Relaxed surfaces of Zr (P63/mmc)

Miller indices refer to the conventional cell with roughly a = 3.2 Å, c = 5.2 Å. A slab's termination, or an adsorbate's site, needn't be the most stable one. Unless it was free, the lattice is the bulk crystal's, which may come from another functional.

A (0001) slab with CO added as an adsorbate (COZr12), relaxed in r2SCAN with the first 6 atoms held:
14
Lattice="0 5.6214 0 -4.8683 2.8107 0 0 0 22.7288" pbc="T T F"
Zr -3.246 1.874 6.35
Zr 0 1.874 6.35
Zr -1.623 4.684 6.35
Zr -1.623 0.937 8.764
Zr -3.246 3.748 8.764
Zr 0 3.748 8.764
Zr -3.246 1.971 11.414
Zr -4.769 4.648 11.425
Zr -1.722 4.648 11.425
Zr -0.075 3.681 13.811
Zr -1.548 6.492 13.811
Zr -3.246 3.721 14.361
C -3.246 7.329 15.02
O -3.246 5.945 15.152

A (0001) slab with CO added as an adsorbate (COZr12), relaxed in r2SCAN with the first 6 atoms held:
14
Lattice="0 5.6214 0 -4.8683 2.8107 0 0 0 22.7288" pbc="T T F"
Zr -3.246 1.874 6.35
Zr 0 1.874 6.35
Zr -1.623 4.684 6.35
Zr -1.623 0.937 8.764
Zr -3.246 3.748 8.764
Zr 0 3.748 8.764
Zr -3.226 1.992 11.432
Zr -4.756 4.643 11.432
Zr -1.684 4.649 11.43
Zr -1.577 0.984 13.845
Zr -4.804 6.574 13.845
Zr -3.205 3.771 14.44
C -0.069 5.582 15.157
O -1.271 4.887 15.251

A (0001) slab (Zr12), relaxed in r2SCAN with the first 6 atoms held:
12
Lattice="0 5.6214 0 -4.8683 2.8107 0 0 0 22.7288" pbc="T T F"
Zr -3.246 1.874 6.35
Zr 0 1.874 6.35
Zr -1.623 4.684 6.35
Zr -1.623 0.937 8.764
Zr -3.246 3.748 8.764
Zr 0 3.748 8.764
Zr -3.246 1.942 11.447
Zr -4.798 4.636 11.452
Zr -1.693 4.636 11.452
Zr -1.621 0.936 13.806
Zr -0.002 3.747 13.806
Zr -3.246 3.747 13.991
